Relaxed surfaces of KNd12Co12Si12 (Cmmm)

Miller indices refer to the conventional cell with roughly a = 5.7 Å, b = 50.4 Å, c = 5.6 Å. A slab's termination, or an adsorbate's site, needn't be the most stable one. Unless it was free, the lattice is the bulk crystal's, which may come from another functional.

A (010) slab (12 Co, 1 K, 12 Nd and 12 Si atoms), relaxed in r2SCAN+rVV10 with the first 24 atoms held:
37
Lattice="5.5921 0 0 0 5.6921 0 0 0 37.2052" pbc="T T F"
Nd 0 0 12.196
Nd 2.796 2.846 12.193
Nd 2.796 0 14.855
Nd 0 2.846 14.854
Si 0 0 15.87
Si 2.796 2.846 15.871
Co 1.398 1.423 17.05
Co 4.194 1.423 17.05
Co 1.398 4.269 17.05
Co 4.194 4.269 17.05
Si 2.796 0 18.229
Si 0 2.846 18.23
Nd 0 0 19.246
Nd 2.796 2.846 19.245
Nd 2.796 0 21.908
Nd 0 2.846 21.904
Si 0 0 22.94
Si 2.796 2.846 22.941
Co 1.395 1.426 24.127
Co 4.197 1.426 24.127
Co 1.395 4.266 24.127
Co 4.197 4.266 24.127
Si 2.796 0 25.256
Si 0 2.846 25.288
Nd 2.796 0 7.798
Nd 0 2.846 7.798
Si 0 0 8.818
Si 2.796 2.846 8.819
Co 1.398 1.423 9.983
Co 4.194 1.423 9.983
Co 1.398 4.269 9.983
Co 4.194 4.269 9.983
Si 2.796 0 11.169
Si 0 2.846 11.169
Nd 0 0 26.338
Nd 2.796 2.846 26.336
K 0 2.846 29.704

A (010) slab (24 Co, 2 K, 24 Nd and 24 Si atoms), relaxed in r2SCAN+rVV10:
74
Lattice="5.6921 0 0 0 11.1843 0 0 0 40.3102" pbc="T T F"
K 0 0 7.463
Nd 2.846 0 10.868
Nd 0 2.796 10.88
Nd 2.846 5.592 10.88
Nd 0 8.388 10.88
Si 0 0 11.933
Si 2.846 2.799 11.932
Si 0 5.592 11.917
Si 2.846 8.385 11.932
Co 1.423 1.398 13.079
Co 4.269 1.398 13.079
Co 1.422 4.196 13.084
Co 4.27 4.196 13.084
Co 1.422 6.988 13.084
Co 4.27 6.988 13.084
Co 1.423 9.786 13.079
Co 4.269 9.786 13.079
Si 2.846 0 14.269
Si 0 2.792 14.268
Si 2.846 5.592 14.268
Si 0 8.392 14.268
Nd 0 0 15.307
Nd 2.846 2.795 15.3
Nd 0 5.592 15.297
Nd 2.846 8.389 15.3
Nd 2.846 0 17.958
Nd 0 2.795 17.958
Nd 2.846 5.592 17.957
Nd 0 8.389 17.958
Si 0 0 18.977
Si 2.846 2.796 18.977
Si 0 5.592 18.976
Si 2.846 8.388 18.977
Co 1.423 1.398 20.156
Co 4.269 1.398 20.156
Co 1.423 4.194 20.154
Co 4.269 4.194 20.154
Co 1.423 6.99 20.154
Co 4.269 6.99 20.154
Co 1.423 9.786 20.156
Co 4.269 9.786 20.156
Si 2.846 0 21.334
Si 0 2.796 21.333
Si 2.846 5.592 21.333
Si 0 8.388 21.333
Nd 0 0 22.354
Nd 2.846 2.797 22.353
Nd 0 5.592 22.352
Nd 2.846 8.387 22.353
Nd 2.846 0 25.014
Nd 0 2.797 25.011
Nd 2.846 5.592 25.004
Nd 0 8.387 25.011
Si 0 0 26.043
Si 2.846 2.8 26.042
Si 0 5.592 26.041
Si 2.846 8.384 26.042
Co 1.424 1.396 27.226
Co 4.268 1.396 27.226
Co 1.423 4.194 27.231
Co 4.269 4.194 27.231
Co 1.423 6.991 27.231
Co 4.269 6.991 27.231
Co 1.424 9.788 27.226
Co 4.268 9.788 27.226
Si 2.846 0 28.394
Si 0 2.793 28.378
Si 2.846 5.592 28.377
Si 0 8.391 28.378
Nd 0 0 29.431
Nd 2.846 2.796 29.43
Nd 0 5.592 29.442
Nd 2.846 8.388 29.43
K 2.846 5.592 32.848

A (111) slab (36 Co, 3 K, 36 Nd and 36 Si atoms), relaxed in r2SCAN+rVV10 with the first 37 atoms held:
111
Lattice="7.9795 0 0 -2.0302 24.8304 0 0 0 26.9899" pbc="T T F"
Nd 2.101 2.617 11.756
Nd 6.091 2.614 11.756
Co 0.106 4.801 11.937
Co 4.095 4.801 11.928
Si 2.101 5.982 12.028
Si 6.091 5.983 12.028
Nd 2.101 9.667 12.325
Nd 6.091 9.666 12.325
Co 0.106 11.854 12.501
Co 4.096 11.854 12.501
Si 2.101 13.029 12.596
Si 6.091 13.03 12.596
Nd 2.101 16.696 12.891
Nd 6.091 16.693 12.891
Co 0.102 18.908 13.069
Co 4.1 18.908 13.07
Si 2.101 20.033 13.16
Si 6.091 20.066 13.163
K -1.889 24.19 13.495
Si 0.141 3.483 13.827
Si 4.131 3.515 13.83
Co 2.132 4.641 13.92
Co 6.131 4.641 13.921
Nd 0.141 6.856 14.099
Nd 4.131 6.852 14.099
Si 0.141 10.518 14.394
Si 4.131 10.519 14.394
Co 2.136 11.694 14.489
Co 6.126 11.694 14.489
Nd 0.141 13.883 14.665
Nd 4.131 13.882 14.665
Si 0.141 17.565 14.962
Si 4.131 17.566 14.962
Co 2.137 18.747 15.062
Co 6.126 18.748 15.053
Nd 0.141 20.934 15.234
Nd 4.131 20.932 15.233
Nd 2.065 3.718 7.521
Nd 6.048 3.719 7.52
Si 2.05 6.568 8.085
Si 6.041 6.567 8.086
Co 0.052 5.466 8.197
Co 4.041 5.464 8.194
Nd 2.082 10.336 8.193
Nd 6.072 10.344 8.191
Si 2.063 13.303 8.538
Si 6.053 13.312 8.544
K 2.035 23.812 8.491
Co 0.065 12.271 8.728
Co 4.056 12.272 8.73
Nd 2.085 17.303 8.775
Nd 6.075 17.255 8.792
Si 2.067 20.244 9.084
Si 6.056 20.187 9.072
Co 0.07 19.214 9.29
Co 4.059 19.213 9.291
Si 0.067 3.897 9.839
Si 4.058 3.896 9.837
Co 2.054 5.042 9.952
Co 6.04 5.041 9.953
Nd 0.082 7.342 10.191
Nd 4.072 7.344 10.189
Si 0.083 10.821 10.43
Si 4.073 10.819 10.43
Co 2.068 12.003 10.537
Co 6.057 12.004 10.538
Nd 0.09 14.257 10.639
Nd 4.077 14.257 10.638
Si 0.086 17.804 11.016
Si 4.075 17.804 11.016
Co 2.068 19.007 11.102
Co 6.059 19.002 11.111
Nd 0.099 21.199 11.188
Nd 4.072 21.203 11.184
Nd 2.16 2.346 15.805
Nd 6.133 2.349 15.802
Co 0.174 4.547 15.878
Co 4.164 4.541 15.888
Si 2.157 5.745 15.974
Si 6.147 5.745 15.974
Nd 2.155 9.292 16.351
Nd 6.142 9.291 16.351
Co 0.175 11.545 16.452
Co 4.165 11.546 16.453
Si 2.159 12.729 16.56
Si 6.149 12.728 16.56
Nd 2.16 16.204 16.801
Nd 6.15 16.207 16.799
Co 0.192 18.508 17.037
Co 4.178 18.507 17.038
Si 2.174 19.653 17.153
Si 6.165 19.652 17.15
Co 2.173 4.336 17.699
Co 6.162 4.334 17.7
Si 4.165 3.305 17.906
Si 0.177 3.362 17.918
Nd 4.147 6.245 18.214
Nd 0.157 6.294 18.197
Co 2.176 11.277 18.26
Co 6.167 11.278 18.262
Si 0.179 10.237 18.446
Si 4.169 10.246 18.451
K 2.155 24.565 18.497
Nd 0.16 13.205 18.799
Nd 4.15 13.213 18.797
Co 2.191 18.085 18.796
Co 6.18 18.083 18.793
Si 0.191 16.982 18.903
Si 4.182 16.982 18.905
Nd 0.184 19.828 19.47
Nd 4.167 19.832 19.468

A (021) slab (48 Co, 4 K, 48 Nd and 48 Si atoms), relaxed in r2SCAN+rVV10:
148
Lattice="5.6921 0 0 2.8461 25.3741 0 0 0 36.981" pbc="T T F"
Nd 5.692 1.19 7.95
Si 2.846 11.09 7.908
Nd 5.692 11.845 7.991
Co 4.336 16.65 7.988
Co 7.048 16.65 7.988
Si 2.846 1.515 8.441
Nd 2.846 14.422 8.597
Nd 2.846 4.514 8.898
Co 1.561 9.641 9.084
Co 4.131 9.641 9.084
Si 5.692 15.2 9.054
Si 5.692 3.937 9.156
Si 2.846 17.507 9.459
Nd 5.692 7.224 9.6
Nd 5.692 18.421 9.555
K 2.846 21.791 9.599
Si 2.846 8.005 10.023
Co 1.423 2.296 10.092
Co 4.269 2.296 10.092
Si 5.692 10.289 10.602
Co 4.268 16.113 10.673
Co 7.117 16.113 10.673
Nd 5.692 25.121 10.78
Nd 2.846 11.346 10.919
Si 5.692 0.747 11.07
Nd 5.692 13.671 11.537
Co 1.427 8.791 11.689
Co 4.265 8.791 11.689
Si 2.846 14.67 11.739
Si 2.846 3.001 11.773
Nd 5.692 3.967 12.074
Si 5.692 16.979 12.237
Nd 2.846 18.024 12.388
Nd 2.846 6.324 12.468
Si 5.692 7.303 12.715
Co 1.425 1.421 12.761
Co 4.267 1.421 12.761
Si 2.846 9.593 13.325
Co 4.259 15.588 13.375
Co 7.126 15.588 13.375
Nd 2.846 24.302 13.485
Nd 5.692 10.573 13.583
Si 5.692 25.31 13.793
Nd 2.846 13.125 14.263
Si 5.692 2.142 14.43
Co 1.42 8.113 14.399
Co 4.272 8.113 14.399
Si 5.692 14.16 14.482
Nd 2.846 3.156 14.722
Si 2.846 16.447 14.971
Nd 5.692 17.436 15.208
Nd 5.692 5.686 15.259
Co 1.418 0.625 15.456
Co 4.274 0.625 15.456
Si 2.846 6.643 15.475
K 2.846 20.519 15.605
Si 5.692 8.925 16.038
Co 4.266 15.013 16.103
Co 7.119 15.013 16.103
Nd 5.692 23.536 16.244
Nd 2.846 9.916 16.279
Si 2.846 24.506 16.503
Nd 5.692 12.515 16.944
Si 2.846 1.41 17.103
Co 1.425 7.461 17.127
Co 4.267 7.461 17.127
Si 2.846 13.544 17.193
Nd 5.692 2.439 17.372
Si 5.692 15.79 17.733
Nd 2.846 5.021 17.987
Nd 2.846 16.815 17.961
Si 5.692 5.994 18.219
Co 4.264 25.292 18.151
Co 7.12 25.292 18.151
Si 2.846 8.289 18.762
Co 4.264 14.364 18.83
Co 7.12 14.364 18.83
Nd 5.692 9.261 18.994
Nd 2.846 22.842 19.02
Si 5.692 23.867 19.248
Nd 2.846 11.843 19.609
Si 5.692 0.738 19.788
Co 1.421 6.821 19.854
Co 4.271 6.821 19.854
Si 5.692 12.872 19.878
Nd 2.846 1.767 20.037
Si 2.846 15.15 20.478
Nd 5.692 4.367 20.702
Nd 5.692 16.12 20.737
Si 2.846 5.357 20.943
Co 4.266 24.643 20.878
Co 7.119 24.643 20.878
K 2.846 19.14 21.377
Si 5.692 7.639 21.506
Co 4.264 13.658 21.525
Co 7.121 13.658 21.525
Nd 2.846 8.597 21.722
Nd 5.692 22.22 21.773
Si 2.846 23.209 22.01
Nd 5.692 11.126 22.259
Si 2.846 0.122 22.499
Co 1.426 6.169 22.582
Co 4.266 6.169 22.582
Si 2.846 12.14 22.551
Nd 5.692 1.157 22.718
Si 5.692 14.346 23.188
Nd 2.846 3.71 23.398
Nd 2.846 15.355 23.496
Co 4.259 24.068 23.606
Co 7.126 24.068 23.606
Si 5.692 4.689 23.656
Co 4.271 12.861 24.22
Co 7.113 12.861 24.22
Si 2.846 6.979 24.266
Nd 5.692 7.959 24.513
Nd 2.846 21.632 24.594
Si 5.692 22.677 24.744
Nd 2.846 10.315 24.907
Si 5.692 11.281 25.208
Si 2.846 24.986 25.243
Co 1.419 5.492 25.292
Co 4.273 5.492 25.292
Nd 2.846 0.611 25.444
Si 2.846 13.535 25.911
Nd 5.692 2.937 26.062
Nd 5.692 14.535 26.201
Co 4.268 23.543 26.308
Co 7.117 23.543 26.308
Si 2.846 3.993 26.379
Co 1.423 11.985 26.889
Co 4.269 11.985 26.889
Si 5.692 6.278 26.958
Nd 2.846 7.059 27.381
K 2.846 17.861 27.38
Nd 5.692 21.235 27.427
Si 2.846 22.149 27.522
Si 2.846 10.345 27.825
Co 1.285 4.642 27.897
Co 4.407 4.642 27.897
Si 5.692 24.456 27.927
Nd 5.692 9.768 28.083
Nd 2.846 25.234 28.384
Si 5.692 12.766 28.541
Nd 2.846 2.437 28.989
Nd 2.846 13.091 29.031
Co 4.336 23.007 28.993
Co 7.048 23.007 28.993
Si 5.692 3.192 29.073

A (130) slab (36 Co, 3 K, 36 Nd and 36 Si atoms, net moment 0.2 μB), relaxed in r2SCAN+rVV10 with the first 47 atoms held:
111
Lattice="5.5921 0 0 0 26.1816 0 0 0 31.6507" pbc="T T F"
Nd 2.796 2.631 12.444
Si 2.796 20.238 12.392
Si 0 1.658 12.78
Si 2.796 10.439 12.762
Nd 0 9.432 13.109
Si 0 18.008 13.161
Nd 2.796 17.049 13.492
Si 2.796 25.621 13.545
Co 1.395 11.971 13.742
Co 4.197 11.971 13.742
Nd 0 24.641 13.884
Co 1.398 19.588 14.121
Co 4.194 19.588 14.121
Nd 0 14.535 14.359
Co 1.395 1.023 14.501
Co 4.197 1.023 14.501
Si 2.796 13.555 14.697
Nd 2.796 22.127 14.751
Nd 0 3.562 15.134
Si 0 21.167 15.082
Si 2.796 2.555 15.481
Si 0 11.336 15.463
Nd 2.796 10.363 15.798
Si 2.796 18.938 15.851
Si 0 0.367 16.236
Nd 0 17.976 16.183
Co 1.395 12.897 16.426
Co 4.197 12.897 16.426
Nd 2.796 25.572 16.573
K 0 7.425 16.812
Co 1.398 20.516 16.812
Co 4.194 20.516 16.812
Nd 2.796 15.46 17.051
Co 1.395 1.953 17.198
Co 4.197 1.953 17.198
Si 0 14.484 17.388
Nd 0 23.056 17.441
Nd 2.796 4.487 17.825
Si 2.796 22.094 17.773
Si 2.796 12.295 18.143
Si 0 3.515 18.161
Nd 0 11.289 18.49
Si 0 19.865 18.542
Si 2.796 1.296 18.926
Nd 2.796 18.905 18.873
Co 1.395 13.827 19.123
Co 4.197 13.827 19.123
Si 0 16.042 7.869
Nd 2.796 15.234 8.05
Si 2.796 23.529 8.311
Co 1.412 10.344 8.439
Co 4.18 10.343 8.438
Nd 0 22.732 8.467
Nd 0.001 12.688 8.903
Co 1.289 17.623 8.859
Co 4.303 17.623 8.859
Nd 2.796 20.115 9.246
Co 1.504 25.119 9.274
Co 4.088 25.12 9.271
Si 2.797 11.859 9.384
Nd 5.592 1.378 9.665
Si 0 19.325 9.709
Si 2.796 0.615 10.13
Si 0 9.641 10.066
Nd 2.796 8.734 10.207
Si 2.796 17.083 10.466
Nd 0 16.053 10.883
Si 5.591 24.617 10.891
K 0.002 5.622 11.022
Co 4.196 11.15 11.104
Co 1.396 11.151 11.104
Nd 2.796 23.601 11.332
Co 1.395 18.657 11.439
Co 4.196 18.657 11.439
Nd 2.796 13.695 11.695
Co 1.387 0.054 11.838
Co 4.203 0.055 11.839
Si 0 12.716 12.018
Nd 0 21.198 12.034
Nd 0 0.26 19.25
Co 1.402 21.439 19.496
Co 4.19 21.439 19.495
Nd 0 16.481 19.601
Co 1.383 2.841 19.861
Co 4.208 2.842 19.861
Si 2.795 15.496 19.984
Nd 2.796 24.044 20.051
Nd 0.001 5.43 20.525
Si 0 23.013 20.462
Si 2.796 4.342 20.851
Si 0.001 13.268 20.866
Nd 2.797 12.295 21.208
Si 2.796 20.777 21.232
Si 5.59 2.08 21.556
Co 1.394 14.91 21.725
Co 4.195 14.912 21.731
Nd 0 19.948 21.661
Nd 2.795 1.29 22.033
Co 1.506 22.482 22.069
Co 4.085 22.482 22.069
Co 1.284 3.757 22.441
Co 4.305 3.758 22.444
Si 0.002 16.667 22.517
Nd 2.797 17.285 22.659
K 0.008 9.358 22.865
Nd 5.591 24.879 22.861
Si 2.795 24.061 23.055
Nd 2.797 6.016 23.284
Si 2.795 14.264 23.433
Si 0.001 5.212 23.582
Nd 5.59 14.094 24.023

A (110) slab (36 Co, 3 K, 36 Nd and 36 Si atoms, net moment 0.2 μB), relaxed in r2SCAN+rVV10 with the first 33 atoms held:
111
Lattice="5.5921 0 0 0 24.9133 0 0 0 34.1483" pbc="T T F"
Si 2.796 21.746 14.723
Si 0 19.446 14.988
Co 1.395 6.402 15.059
Co 4.197 6.402 15.059
Nd 2.796 18.42 15.105
Nd 0 15.776 15.41
Si 2.796 14.766 15.526
Si 0 12.423 15.795
Nd 2.796 11.414 15.911
Nd 0 8.772 16.215
Si 2.796 7.742 16.333
Co 1.395 20.788 16.269
Co 4.197 20.788 16.269
Si 0 5.41 16.602
Nd 2.796 4.388 16.719
K 0 1.301 17.074
Co 1.398 13.757 17.074
Co 4.194 13.757 17.074
Nd 2.796 23.126 17.429
Si 0 22.104 17.547
Si 2.796 19.772 17.815
Co 1.395 6.727 17.879
Co 4.197 6.727 17.879
Nd 0 18.742 17.933
Nd 2.796 16.1 18.237
Si 0 15.092 18.353
Si 2.796 12.749 18.622
Nd 0 11.739 18.739
Nd 2.796 9.094 19.043
Co 1.395 21.112 19.09
Co 4.197 21.112 19.09
Si 0 8.068 19.161
Si 2.796 5.768 19.425
Co 1.379 19.576 7.923
Co 4.212 19.575 7.923
Co 1.396 12.709 8.714
Co 4.195 12.708 8.714
Nd 0 21.804 8.825
Si 2.796 20.885 9.1
Nd 2.796 17.678 9.417
Si 0 18.637 9.445
Nd 0 14.955 9.622
Si 2.796 14.029 9.901
Nd 2.796 10.753 10.166
Si 0 11.725 10.19
Nd 0 7.952 10.357
Nd 2.796 4.494 10.486
Co 1.394 20.005 10.698
Co 4.198 20.005 10.698
Si 2.796 7.452 10.758
Si 0 4.879 10.948
K 0 1.023 11.027
Co 1.393 13.068 11.482
Co 4.199 13.068 11.482
Nd 2.796 22.41 11.722
Si 0 21.393 11.875
Co 1.397 6.218 12.221
Co 4.195 6.218 12.221
Si 2.796 19.004 12.207
Nd 0 17.973 12.347
Nd 2.796 15.444 12.551
Si 0 14.448 12.686
Si 2.796 12.045 12.984
Nd 0 11.03 13.09
Co 1.401 20.43 13.435
Co 4.191 20.43 13.435
Si 0 7.515 13.542
Nd 2.796 8.567 13.466
Si 2.796 5.166 13.729
Nd 0 4.118 13.822
Co 1.399 13.425 14.247
Co 4.193 13.425 14.247
Nd 0 22.787 14.567
Nd 0 4.748 19.607
Co 1.4 14.096 19.923
Co 4.192 14.096 19.923
Nd 0 23.346 20.381
Si 2.796 22.305 20.455
Si 0 19.964 20.592
Co 1.406 7.104 20.719
Co 4.187 7.104 20.719
Nd 2.796 18.907 20.658
Nd 0 16.489 21.015
Si 2.796 15.459 21.188
Si 0 13.112 21.489
Nd 2.796 12.079 21.568
Nd 0 9.583 21.775
Si 2.796 8.56 21.933
Co 1.405 21.207 21.942
Co 4.188 21.207 21.942
Si 0 6.181 22.297
Nd 2.796 5.168 22.466
Co 1.392 14.488 22.796
Co 4.2 14.488 22.796
K 0 1.557 23.155
Si 0 22.508 23.242
Si 2.796 19.918 23.386
Co 1.39 7.595 23.456
Co 4.202 7.595 23.456
Nd 2.796 22.912 23.68
Nd 0 19.423 23.795
Si 0 15.987 23.908
Nd 2.796 16.684 24.114
Si 2.796 13.355 24.24
Nd 0 12.72 24.603
Si 0 9 24.674
Nd 2.796 9.962 24.724
Si 2.796 6.746 25.068
Nd 0 5.824 25.349
Co 1.37 8.078 26.213
Co 4.222 8.078 26.213

A (041) slab (36 Co, 3 K, 36 Nd and 36 Si atoms), relaxed in r2SCAN+rVV10 with the first 39 atoms held:
111
Lattice="5.6921 0 0 2.8461 27.1599 0 0 0 30.603" pbc="T T F"
Si 5.692 12.039 12.631
Si 5.692 26.161 12.876
Si 5.692 6.594 13.239
Nd 2.846 27.105 13.303
Si 2.846 14.179 13.598
Nd 2.846 7.52 13.657
Co 4.266 24.506 13.659
Co 7.119 24.506 13.659
Co 1.423 4.944 14.028
Co 4.269 4.944 14.028
Nd 5.692 15.119 14.023
Nd 2.846 21.932 14.033
Nd 2.846 2.368 14.397
Co 1.426 12.546 14.391
Co 4.266 12.546 14.391
Si 5.692 22.9 14.471
Si 5.692 3.294 14.816
Nd 5.692 9.947 14.754
Si 2.846 10.889 15.179
K 2.846 17.949 15.301
Si 2.846 25.009 15.424
Si 2.846 5.444 15.787
Nd 5.692 25.951 15.849
Si 5.692 12.998 16.132
Nd 5.692 6.37 16.206
Co 4.266 23.352 16.212
Co 7.119 23.352 16.212
Co 1.423 3.793 16.575
Co 4.269 3.793 16.575
Nd 2.846 13.965 16.57
Nd 5.692 20.778 16.58
Nd 5.692 1.217 16.946
Co 1.426 11.392 16.944
Co 4.266 11.392 16.944
Si 2.846 21.718 17.005
Nd 2.846 8.792 17.3
Si 2.846 2.143 17.364
Si 5.692 9.736 17.727
Si 5.692 23.858 17.972
Si 2.846 1.636 7.912
Nd 5.692 2.361 8.123
Si 5.692 9.087 8.215
Si 2.846 16.362 8.401
Nd 2.846 9.821 8.454
Nd 5.692 17.037 8.679
Nd 2.846 24.734 8.812
Co 4.404 27.132 8.76
Co 6.981 27.132 8.76
Nd 2.846 4.955 9.129
Co 1.281 7.42 9.085
Co 4.411 7.42 9.085
Co 1.568 14.807 9.421
Co 4.124 14.807 9.421
Si 5.692 25.371 9.398
Nd 5.692 12.358 9.542
K 2.846 20.18 9.615
Si 5.692 5.631 9.709
Si 2.846 13.045 10.113
Si 5.692 0.311 10.375
Si 2.846 7.788 10.689
Nd 2.846 1.258 10.912
Si 5.692 15.219 11.02
Co 4.252 25.735 11.137
Co 7.132 25.735 11.137
Nd 5.692 8.767 11.196
Nd 2.846 16.28 11.441
Nd 5.692 23.139 11.431
Co 1.423 6.11 11.486
Co 4.269 6.11 11.486
Nd 5.692 3.542 11.816
Co 1.441 13.64 11.865
Co 4.251 13.64 11.865
Si 2.846 24.058 11.856
Si 2.846 4.458 12.224
Nd 2.846 11.028 12.213
Si 5.692 4.279 18.379
Nd 2.846 24.869 18.39
Si 2.846 11.84 18.747
Co 4.251 22.258 18.738
Co 7.133 22.258 18.738
Nd 2.846 5.196 18.787
Co 1.423 2.627 19.117
Co 4.269 2.627 19.117
Nd 5.692 12.758 19.172
Nd 2.846 19.617 19.162
Nd 5.692 27.13 19.407
Co 1.44 10.162 19.466
Co 4.252 10.162 19.466
Si 5.692 20.678 19.583
Nd 5.692 7.479 19.691
Si 5.692 0.95 19.914
Si 2.846 8.427 20.228
Si 2.846 22.852 20.49
Si 2.846 3.107 20.894
K 2.846 15.717 20.987
Nd 5.692 23.539 21.061
Si 5.692 10.526 21.205
Co 4.124 21.09 21.182
Co 7.26 21.09 21.182
Co 1.565 1.317 21.518
Co 4.127 1.317 21.518
Nd 5.692 3.782 21.474
Co 1.289 8.765 21.843
Co 4.404 8.765 21.843
Nd 2.846 11.163 21.791
Nd 5.692 18.86 21.924
Nd 2.846 26.076 22.149
Si 2.846 19.535 22.202
Si 5.692 26.81 22.388
Nd 2.846 6.377 22.48
Si 5.692 7.102 22.691

A (150) slab (36 Co, 3 K, 36 Nd and 36 Si atoms, net moment 0.3 μB), relaxed in r2SCAN+rVV10 with the first 43 atoms held:
111
Lattice="5.5921 0 0 0 28.5495 0 0 0 30.5175" pbc="T T F"
Si 2.796 20.262 12.596
Si 2.796 25.766 12.715
Nd 2.796 8.369 12.868
Co 1.395 10.976 13.007
Co 4.197 10.976 13.007
Nd 2.796 13.61 13.138
Nd 0 24.867 13.231
Co 1.395 27.501 13.354
Co 4.197 27.501 13.354
Nd 0 1.564 13.498
Si 0 12.715 13.652
Si 0 18.217 13.772
Si 2.796 0.641 14.028
Nd 2.796 17.337 14.278
K 0 5.674 14.417
Co 1.398 19.949 14.417
Co 4.194 19.949 14.417
Nd 2.796 22.561 14.557
Si 2.796 10.708 14.806
Si 0 21.681 15.063
Si 0 27.183 15.182
Nd 0 9.785 15.337
Co 1.395 12.398 15.48
Co 4.197 12.398 15.48
Nd 0 15.032 15.603
Nd 2.796 26.288 15.697
Co 1.395 0.373 15.828
Co 4.197 0.373 15.828
Nd 2.796 2.98 15.966
Si 2.796 14.133 16.12
Si 2.796 19.637 16.239
Si 0 2.088 16.479
Nd 0 18.755 16.745
Co 1.398 21.368 16.885
Co 4.194 21.368 16.885
Nd 0 23.981 17.024
Si 0 12.098 17.29
Si 2.796 23.099 17.531
Si 2.796 0.053 17.649
Nd 2.796 11.206 17.803
Co 1.395 13.813 17.942
Co 4.197 13.813 17.942
Nd 2.796 16.447 18.072
Si 2.795 22.683 7.965
Co 1.368 8.085 8.195
Co 4.225 8.084 8.194
Nd 2.796 10.49 8.17
Nd 5.591 21.934 8.267
Nd 0.001 26.911 8.529
Co 1.504 24.425 8.607
Co 4.089 24.425 8.608
Si 0 9.767 8.809
Si 5.592 15.325 8.949
K 5.581 2.923 8.995
Si 2.796 26.237 9.116
Nd 2.796 14.569 9.283
Nd 2.796 19.561 9.524
Co 1.285 17.064 9.621
Co 4.307 17.065 9.621
Si 2.796 7.879 9.923
Si 0 18.892 10.141
Si 0 24.242 10.295
Nd 0 6.989 10.401
Co 1.406 9.598 10.611
Co 4.187 9.597 10.611
Nd 0 12.238 10.58
Nd 2.796 23.345 10.922
Co 1.392 26.01 10.911
Co 4.2 26.009 10.911
Nd 2.795 0.093 10.991
Si 2.796 11.352 11.164
Si 2.796 16.822 11.296
Si 5.591 27.746 11.518
Nd 0 15.887 11.895
Co 1.394 18.539 11.962
Co 4.198 18.539 11.962
Nd 0 21.149 12.076
Si 0 9.253 12.397
Nd 0 27.658 18.155
Co 1.385 1.753 18.275
Co 4.208 1.753 18.275
Nd 5.591 4.405 18.438
Si 0 15.588 18.533
Si 0 21.074 18.755
Si 2.796 3.415 18.968
Nd 2.796 20.161 19.331
Co 1.386 22.84 19.332
Co 4.207 22.84 19.332
Nd 2.796 25.495 19.337
K 5.588 8.396 19.838
Si 2.796 13.552 19.755
Si 0 24.607 19.957
Si 0.001 1.32 20.081
Nd 0 12.679 20.296
Co 1.395 15.29 20.377
Co 4.198 15.29 20.377
Co 1.284 3.137 20.639
Co 4.31 3.136 20.638
Nd 2.797 0.661 20.708
Si 2.796 17.172 20.862
Nd 0 17.77 20.856
Nd 2.795 5.495 21.083
Si 2.796 22.632 21.118
Si 0 4.78 21.486
Co 1.5 24.427 21.651
Co 4.093 24.427 21.651
Nd 0 21.993 21.757
Nd 0.001 26.92 22.007
Si 0 14.964 22.187
Si 2.797 26.165 22.296
Nd 2.796 14.941 22.785
